Relaxed structures from a DFT study of the etch step (*Si)2(*SiH)SiF + HF(g) → (*Si)2SiF2 + *SiH2 (HF breaking the Si-Si dimer bond; doped with P; P in place of a subsurface Si, two bonds from the site) on Si(100)-(2×1), with one H on each dimer atom

They can include metastable forms, forms that only their symmetry keeps from distorting, and reference structures, such as a clean host or a free molecule. Many lattices were held, and may come from another functional. Learned potentials proposed many of the starting structures, and made any amorphous part.

A slab (1 F, 23 H, 1 P and 55 Si atoms, net moment 1 μB), relaxed in r2SCAN+rVV10 with the first 32 atoms held:
80
Lattice="10.8715 0 0 0 10.8715 0 0 0 22.5" pbc="T T F"
H 0.806 0.806 6.005
H 6.239 0.804 6
H 1.912 1.912 6.005
H 7.35 1.914 6
H 3.524 3.524 6.005
H 8.957 3.522 6
H 4.63 4.63 6.005
H 10.068 4.632 6
H 0.804 6.239 6
H 6.242 6.242 6.005
H 7.348 7.348 6.005
H 1.914 7.35 6
H 3.522 8.957 6
H 8.959 8.959 6.005
H 4.632 10.068 6
H 10.066 10.066 6.005
Si 0 0 6.928
Si 5.436 0 6.928
Si 2.718 2.718 6.928
Si 8.154 2.718 6.928
Si 0 5.436 6.928
Si 5.436 5.436 6.928
Si 2.718 8.154 6.928
Si 8.154 8.154 6.928
Si 4.077 1.359 8.287
Si 9.513 1.359 8.287
Si 1.359 4.077 8.287
Si 6.795 4.077 8.287
Si 4.077 6.795 8.287
Si 9.513 6.795 8.287
Si 1.359 9.513 8.287
Si 6.795 9.513 8.287
Si 8.133 0.018 9.633
Si 5.471 2.693 9.641
Si 10.854 2.738 9.634
Si 8.177 5.401 9.639
Si 2.693 5.471 9.641
Si 0.018 8.133 9.634
Si 5.401 8.177 9.64
Si 2.737 10.856 9.634
Si 1.361 1.364 10.904
Si 4.068 4.069 10.897
Si 6.805 6.803 10.896
Si 9.51 9.51 10.9
Si 6.797 1.346 11.06
Si 9.52 4.073 11.056
Si 1.348 6.796 11.059
Si 4.073 9.522 11.056
P 5.436 5.432 12.143
Si 0 -0.001 12.206
Si 2.724 2.719 12.227
Si 8.156 8.154 12.219
Si 8.16 2.711 12.428
Si 2.71 8.161 12.427
Si 10.866 5.435 12.454
Si 5.436 10.863 12.456
Si 6.702 4.17 13.602
Si 4.172 6.701 13.594
Si 9.587 1.28 13.696
Si 4 1.415 13.694
Si 1.414 3.997 13.695
Si 9.444 6.874 13.694
Si 6.876 9.442 13.694
Si 1.282 9.588 13.696
Si 4.941 3.224 14.839
Si 3.247 4.913 14.816
Si 7.63 5.94 14.845
Si 5.939 7.629 14.844
Si 2.208 0.502 14.912
Si 0.505 2.2 14.911
Si 10.366 8.662 14.91
Si 8.665 10.362 14.909
H 5.407 2.936 16.227
H 7.941 5.458 16.222
H 5.458 7.94 16.221
H 2.59 0.125 16.304
H 0.128 2.585 16.302
F 2.908 5.424 16.311
H 10.742 8.28 16.302
H 8.281 10.74 16.301

A slab (2 F, 24 H, 1 P and 55 Si atoms, net moment 1 μB), relaxed in r2SCAN+rVV10 with the first 32 atoms held:
82
Lattice="10.8715 0 0 0 10.8715 0 0 0 25" pbc="T T F"
H 0.806 0.806 6.005
H 6.239 0.804 6
H 1.912 1.912 6.005
H 7.35 1.914 6
H 3.524 3.524 6.005
H 8.957 3.522 6
H 4.63 4.63 6.005
H 10.068 4.632 6
H 0.804 6.239 6
H 6.242 6.242 6.005
H 7.348 7.348 6.005
H 1.914 7.35 6
H 3.522 8.957 6
H 8.959 8.959 6.005
H 4.632 10.068 6
H 10.066 10.066 6.005
Si 0 0 6.928
Si 5.436 0 6.928
Si 2.718 2.718 6.928
Si 8.154 2.718 6.928
Si 0 5.436 6.928
Si 5.436 5.436 6.928
Si 2.718 8.154 6.928
Si 8.154 8.154 6.928
Si 4.077 1.359 8.287
Si 9.513 1.359 8.287
Si 1.359 4.077 8.287
Si 6.795 4.077 8.287
Si 4.077 6.795 8.287
Si 9.513 6.795 8.287
Si 1.359 9.513 8.287
Si 6.795 9.513 8.287
Si 8.134 0.018 9.635
Si 5.472 2.693 9.641
Si 10.853 2.739 9.635
Si 8.177 5.401 9.639
Si 2.693 5.471 9.642
Si 0.018 8.133 9.634
Si 5.402 8.176 9.642
Si 2.738 10.854 9.633
Si 1.36 1.36 10.902
Si 4.07 4.069 10.898
Si 6.809 6.805 10.898
Si 9.508 9.508 10.902
Si 6.798 1.347 11.062
Si 9.519 4.076 11.058
Si 1.346 6.795 11.06
Si 4.074 9.523 11.057
P 5.44 5.431 12.145
Si 2.725 2.716 12.223
Si 8.163 8.147 12.228
Si 10.87 10.87 12.207
Si 8.16 2.714 12.43
Si 2.707 8.164 12.425
Si 10.861 5.44 12.461
Si 5.439 10.863 12.458
Si 6.708 4.175 13.608
Si 4.177 6.71 13.589
Si 9.587 1.281 13.696
Si 3.998 1.411 13.693
Si 1.403 3.986 13.685
Si 9.449 6.874 13.717
Si 6.878 9.441 13.695
Si 1.277 9.586 13.699
Si 4.942 3.222 14.836
Si 3.249 4.902 14.767
Si 5.944 7.627 14.849
Si 2.207 0.499 14.911
Si 0.504 2.196 14.917
Si 7.635 5.938 14.862
Si 10.364 8.67 14.925
Si 8.662 10.368 14.91
H 5.387 2.95 16.234
H 7.931 5.453 16.239
H 5.45 7.941 16.221
H 2.595 0.121 16.302
H 0.135 2.578 16.309
F 2.849 5.426 16.28
H 10.742 8.321 16.322
H 8.273 10.752 16.299
F 0.219 5.541 16.421
H 1.148 5.54 16.534

A slab (2 F, 24 H, 1 P and 55 Si atoms, net moment 1 μB), relaxed in r2SCAN+rVV10 with the first 32 atoms held:
82
Lattice="10.8715 0 0 0 10.8715 0 0 0 25" pbc="T T F"
H 0.806 0.806 6.005
H 6.239 0.804 6
H 1.912 1.912 6.005
H 7.35 1.914 6
H 3.524 3.524 6.005
H 8.957 3.522 6
H 4.63 4.63 6.005
H 10.068 4.632 6
H 0.804 6.239 6
H 6.242 6.242 6.005
H 7.348 7.348 6.005
H 1.914 7.35 6
H 3.522 8.957 6
H 8.959 8.959 6.005
H 4.632 10.068 6
H 10.066 10.066 6.005
Si 0 0 6.928
Si 5.436 0 6.928
Si 2.718 2.718 6.928
Si 8.154 2.718 6.928
Si 0 5.436 6.928
Si 5.436 5.436 6.928
Si 2.718 8.154 6.928
Si 8.154 8.154 6.928
Si 4.077 1.359 8.287
Si 9.513 1.359 8.287
Si 1.359 4.077 8.287
Si 6.795 4.077 8.287
Si 4.077 6.795 8.287
Si 9.513 6.795 8.287
Si 1.359 9.513 8.287
Si 6.795 9.513 8.287
Si 8.132 0.018 9.635
Si 5.47 2.693 9.642
Si 10.855 2.738 9.634
Si 8.178 5.401 9.639
Si 2.693 5.471 9.642
Si 0.018 8.133 9.634
Si 5.4 8.178 9.64
Si 2.737 10.856 9.635
Si 1.361 1.363 10.906
Si 4.066 4.068 10.902
Si 6.807 6.805 10.894
Si 9.51 9.51 10.9
Si 6.794 1.346 11.062
Si 9.522 4.074 11.056
Si 1.348 6.796 11.061
Si 4.074 9.525 11.057
P 5.438 5.433 12.14
Si 2.723 2.715 12.234
Si 8.156 8.154 12.221
Si 0 10.87 12.208
Si 8.163 2.71 12.424
Si 2.706 8.168 12.427
Si 10.866 5.436 12.458
Si 5.433 10.866 12.463
Si 6.706 4.17 13.594
Si 4.177 6.713 13.588
Si 9.591 1.282 13.695
Si 3.993 1.409 13.708
Si 1.405 3.99 13.702
Si 9.445 6.875 13.698
Si 6.877 9.443 13.696
Si 1.284 9.596 13.703
Si 4.952 3.221 14.833
Si 3.263 4.906 14.774
Si 7.631 5.935 14.844
Si 5.944 7.628 14.847
Si 2.202 0.504 14.937
Si 0.497 2.198 14.93
Si 10.366 8.667 14.911
Si 8.665 10.368 14.91
H 5.423 2.959 16.222
H 7.936 5.45 16.221
H 5.457 7.934 16.223
H 2.585 0.11 16.322
H 0.085 2.586 16.307
F 2.923 5.395 16.311
H 10.74 8.285 16.304
H 8.281 10.745 16.302
H 2.725 3.932 17.278
F 2.689 3.01 17.419

A slab (2 F, 24 H, 1 P and 55 Si atoms, net moment 1 μB), relaxed in r2SCAN+rVV10 with the first 32 atoms held:
82
Lattice="10.8715 0 0 0 10.8715 0 0 0 25" pbc="T T F"
H 0.806 0.806 6.005
H 6.239 0.804 6
H 1.912 1.912 6.005
H 7.35 1.914 6
H 3.524 3.524 6.005
H 8.957 3.522 6
H 4.63 4.63 6.005
H 10.068 4.632 6
H 0.804 6.239 6
H 6.242 6.242 6.005
H 7.348 7.348 6.005
H 1.914 7.35 6
H 3.522 8.957 6
H 8.959 8.959 6.005
H 4.632 10.068 6
H 10.066 10.066 6.005
Si 0 0 6.928
Si 5.436 0 6.928
Si 2.718 2.718 6.928
Si 8.154 2.718 6.928
Si 0 5.436 6.928
Si 5.436 5.436 6.928
Si 2.718 8.154 6.928
Si 8.154 8.154 6.928
Si 4.077 1.359 8.287
Si 9.513 1.359 8.287
Si 1.359 4.077 8.287
Si 6.795 4.077 8.287
Si 4.077 6.795 8.287
Si 9.513 6.795 8.287
Si 1.359 9.513 8.287
Si 6.795 9.513 8.287
Si 8.134 0.018 9.635
Si 5.472 2.693 9.641
Si 10.853 2.739 9.635
Si 8.176 5.402 9.638
Si 2.693 5.471 9.642
Si 0.017 8.134 9.634
Si 5.401 8.177 9.642
Si 2.738 10.854 9.633
Si 1.36 1.36 10.901
Si 4.07 4.07 10.897
Si 6.809 6.806 10.898
Si 9.508 9.508 10.903
Si 6.798 1.347 11.062
Si 9.519 4.077 11.057
Si 1.346 6.796 11.059
Si 4.074 9.524 11.058
P 5.439 5.432 12.144
Si 2.726 2.714 12.221
Si 8.162 8.149 12.229
Si 10.87 10.87 12.207
Si 8.161 2.714 12.429
Si 2.706 8.165 12.425
Si 10.861 5.44 12.458
Si 5.439 10.864 12.46
Si 6.707 4.176 13.606
Si 4.177 6.711 13.589
Si 9.586 1.282 13.696
Si 3.998 1.413 13.695
Si 1.403 3.985 13.679
Si 9.45 6.875 13.716
Si 6.877 9.442 13.697
Si 1.278 9.588 13.7
Si 4.942 3.225 14.837
Si 3.247 4.903 14.765
Si 2.206 0.501 14.912
Si 0.504 2.198 14.914
Si 7.636 5.938 14.86
Si 5.944 7.627 14.85
Si 10.363 8.673 14.924
Si 8.662 10.37 14.911
H 5.391 2.951 16.233
H 7.937 5.451 16.235
H 5.449 7.936 16.223
H 2.592 0.124 16.304
H 0.133 2.585 16.303
F 2.833 5.428 16.275
F 0.206 5.553 16.343
H 10.74 8.324 16.322
H 8.277 10.753 16.301
H 1.132 5.552 16.483

A slab (2 F, 24 H, 1 P and 55 Si atoms, net moment 1 μB), relaxed in r2SCAN+rVV10 with the first 32 atoms held:
82
Lattice="10.8715 0 0 0 10.8715 0 0 0 25" pbc="T T F"
H 0.806 0.806 6.006
H 6.239 0.804 6
H 1.912 1.912 6.006
H 7.35 1.914 6
H 3.524 3.524 6.006
H 8.957 3.522 6
H 4.63 4.63 6.006
H 10.068 4.632 6
H 0.804 6.239 6
H 6.242 6.242 6.006
H 7.348 7.348 6.006
H 1.914 7.35 6
H 3.522 8.957 6
H 8.959 8.959 6.006
H 4.632 10.068 6
H 10.066 10.066 6.006
Si 0 0 6.928
Si 5.436 0 6.928
Si 2.718 2.718 6.928
Si 8.154 2.718 6.928
Si 0 5.436 6.928
Si 5.436 5.436 6.928
Si 2.718 8.154 6.928
Si 8.154 8.154 6.928
Si 4.077 1.359 8.287
Si 9.513 1.359 8.287
Si 1.359 4.077 8.287
Si 6.795 4.077 8.287
Si 4.077 6.795 8.287
Si 9.513 6.795 8.287
Si 1.359 9.513 8.287
Si 6.795 9.513 8.287
Si 8.134 0.018 9.635
Si 0 2.732 9.635
Si 5.473 2.692 9.643
Si 8.164 5.406 9.637
Si 2.692 5.474 9.643
Si 0.017 8.135 9.635
Si 5.405 8.161 9.641
Si 2.732 10.87 9.633
Si 1.389 1.385 10.944
Si 4.067 4.068 10.896
Si 6.784 6.778 10.935
Si 9.51 9.512 10.903
Si 9.525 4.077 11.017
Si 4.073 9.524 11.019
Si 6.799 1.347 11.066
Si 1.347 6.801 11.064
Si 0.007 0.004 12.208
P 5.407 5.39 12.202
Si 8.15 8.15 12.221
Si 2.762 2.752 12.281
Si 8.191 2.725 12.399
Si 10.837 5.436 12.43
Si 2.713 8.195 12.403
Si 5.422 10.843 12.43
Si 6.748 4.149 13.622
Si 4.177 6.757 13.593
Si 9.587 1.285 13.686
Si 4.021 1.388 13.708
Si 1.363 3.995 13.688
Si 9.443 6.879 13.698
Si 6.869 9.446 13.687
Si 1.278 9.592 13.7
Si 2.207 0.498 14.922
Si 0.493 2.191 14.924
Si 2.68 5.491 14.881
Si 7.638 5.943 14.86
Si 5.952 7.639 14.861
Si 10.357 8.674 14.912
Si 8.659 10.369 14.893
Si 5.572 2.616 14.959
H 6.666 1.662 15.313
F 1.718 6.612 15.519
H 5.068 3.185 16.228
F 3.379 4.838 16.163
H 7.95 5.475 16.242
H 5.465 7.95 16.236
H 2.58 0.123 16.317
H 0.116 2.581 16.314
H 10.693 8.33 16.321
H 8.284 10.74 16.289
